Relaxed structures: Pm-3m CoGa(110) on P63/mmc WSe2(0001)

4 cells of CoGa(110) on 5 of WSe2(0001), with [001] along [1-100]; the film is strained by +2.8% and +0.8% in the plane and −1.0% along its normal. The learned potential PET-MAD placed the film on the substrate, for up to three pairs of terminations. DFT then relaxed up to 6 Å on each side of the interface, with the rest of the substrate held and the rest of the film rigid, and the same atoms of each slab alone.

The interface (24 Co, 24 Ga, 40 Se and 20 W atoms), relaxed in r2SCAN+rVV10:
108
Lattice="0 5.7146 0 -8.2483 -2.8573 0 0 0 50.4" pbc="T T F"
Se -6.592 -1.912 7.352
Se -8.242 0.946 7.352
Se -4.942 0.946 7.352
Se -1.643 0.946 7.352
Se -3.293 3.803 7.352
W -8.245 -0.959 9.015
W -4.945 -0.959 9.015
W -6.595 1.898 9.015
W -3.296 1.898 9.015
W -1.646 4.755 9.015
Se -6.595 -1.912 10.676
Se -8.245 0.945 10.676
Se -4.945 0.945 10.676
Se -1.646 0.945 10.676
Se -3.296 3.802 10.676
Se -4.949 -0.952 13.992
Se -6.599 1.905 13.992
Se -3.299 1.905 13.992
Se 0 1.905 13.992
Se -1.65 4.762 13.992
W -6.599 -1.905 15.658
W -4.949 0.952 15.658
W -1.65 0.952 15.658
W -3.299 3.81 15.658
W 0 3.81 15.658
Se -4.949 -0.952 17.324
Se -6.599 1.905 17.324
Se -3.299 1.905 17.324
Se 0 1.905 17.324
Se -1.65 4.762 17.324
Se -6.599 -1.905 20.534
Se -4.949 0.952 20.534
Se -1.65 0.952 20.534
Se -3.299 3.81 20.534
Se 0 3.81 20.534
W -4.949 -0.952 22.2
W -6.599 1.905 22.2
W -3.299 1.905 22.2
W 0 1.905 22.2
W -1.65 4.762 22.2
Se -6.599 -1.905 23.866
Se -4.949 0.952 23.866
Se -1.65 0.952 23.866
Se -3.299 3.81 23.866
Se 0 3.81 23.866
Se -4.983 -0.948 27.114
Se -6.64 1.938 27.13
Se -3.342 1.91 27.116
Se -0.039 1.894 27.127
Se -1.685 4.796 27.13
W -6.623 -1.852 28.818
W -4.98 0.948 28.778
W -1.702 1.003 28.819
W -3.345 3.81 28.778
W -0.039 3.786 28.77
Se -6.659 1.907 30.402
Se -1.666 4.763 30.405
Se -4.903 -0.923 30.506
Se -3.423 1.936 30.504
Se -0.039 1.935 30.535
Co -4.303 -0.856 32.947
Co -4.034 2.002 32.947
Ga -2.098 0.53 33.032
Ga -6.256 0.597 33.019
Co -0.044 1.984 32.951
Ga -6.24 3.387 33.031
Ga -2.082 3.454 33.019
Co -0.046 4.871 33.136
Ga -4.171 0.567 34.938
Ga -4.169 3.424 34.937
Co -6.233 -0.863 35.03
Ga -0.046 0.587 34.999
Co -6.211 1.991 35.047
Co -2.108 1.995 35.031
Ga -0.046 3.405 34.987
Co -2.129 4.849 35.047
Co -4.17 -0.864 36.959
Ga -6.228 0.563 36.99
Ga -2.113 0.566 36.989
Co -4.171 1.993 36.959
Co -0.046 1.996 36.978
Ga -6.228 3.424 36.989
Ga -2.114 3.42 36.99
Co -0.046 4.849 36.977
Co -6.232 -0.864 38.95
Ga -4.17 0.565 38.969
Ga -0.046 0.565 38.969
Co -6.232 1.993 38.95
Co -2.108 1.993 38.95
Ga -4.17 3.423 38.969
Ga -0.046 3.423 38.969
Co -2.108 4.851 38.95
Co -4.173 -0.865 40.907
Ga -6.235 0.565 40.943
Ga -2.111 0.565 40.943
Co -4.173 1.992 40.907
Co -0.049 1.992 40.907
Ga -6.235 3.423 40.943
Ga -2.111 3.423 40.943
Co -0.049 4.85 40.907
Co -6.237 -0.864 42.815
Co -6.237 1.993 42.815
Co -2.113 1.993 42.815
Co -2.113 4.85 42.815
Ga -4.173 0.564 43.069
Ga -0.049 0.564 43.069
Ga -4.173 3.421 43.069
Ga -0.049 3.421 43.069

The strained slab of Pm-3m CoGa(110) alone (24 Co and 24 Ga atoms), relaxed in r2SCAN+rVV10:
48
Lattice="0 5.7146 0 -8.2483 -2.8573 0 0 0 24" pbc="T T F"
Ga -6.234 0.56 6.905
Ga -2.11 0.56 6.905
Ga -6.234 3.417 6.905
Ga -2.11 3.417 6.905
Co -4.174 -0.87 7.159
Co -4.174 1.988 7.159
Co -0.05 1.988 7.159
Co -0.05 4.845 7.159
Ga -4.172 0.56 9.032
Ga -0.048 0.56 9.032
Ga -4.172 3.417 9.032
Ga -0.048 3.417 9.032
Co -6.234 -0.87 9.064
Co -6.234 1.987 9.064
Co -2.11 1.987 9.064
Co -2.11 4.844 9.064
Co -4.17 -0.87 11.024
Ga -6.231 0.559 11.003
Ga -2.107 0.559 11.003
Co -4.17 1.988 11.024
Co -0.045 1.988 11.024
Ga -6.231 3.417 11.003
Ga -2.107 3.417 11.003
Co -0.045 4.845 11.024
Co -6.229 -0.87 12.977
Ga -4.168 0.56 12.996
Ga -0.043 0.56 12.996
Co -6.229 1.988 12.977
Co -2.105 1.988 12.977
Ga -4.168 3.417 12.996
Ga -0.043 3.417 12.996
Co -2.105 4.845 12.977
Co -4.17 -0.871 14.934
Co -4.17 1.987 14.934
Co -0.046 1.987 14.934
Co -0.046 4.844 14.934
Ga -6.232 0.56 14.97
Ga -2.108 0.56 14.97
Ga -6.232 3.417 14.97
Ga -2.108 3.417 14.97
Co -6.234 -0.87 16.842
Co -6.234 1.987 16.842
Co -2.11 1.987 16.842
Co -2.11 4.845 16.842
Ga -4.17 0.558 17.095
Ga -0.046 0.558 17.095
Ga -4.17 3.416 17.095
Ga -0.046 3.416 17.095
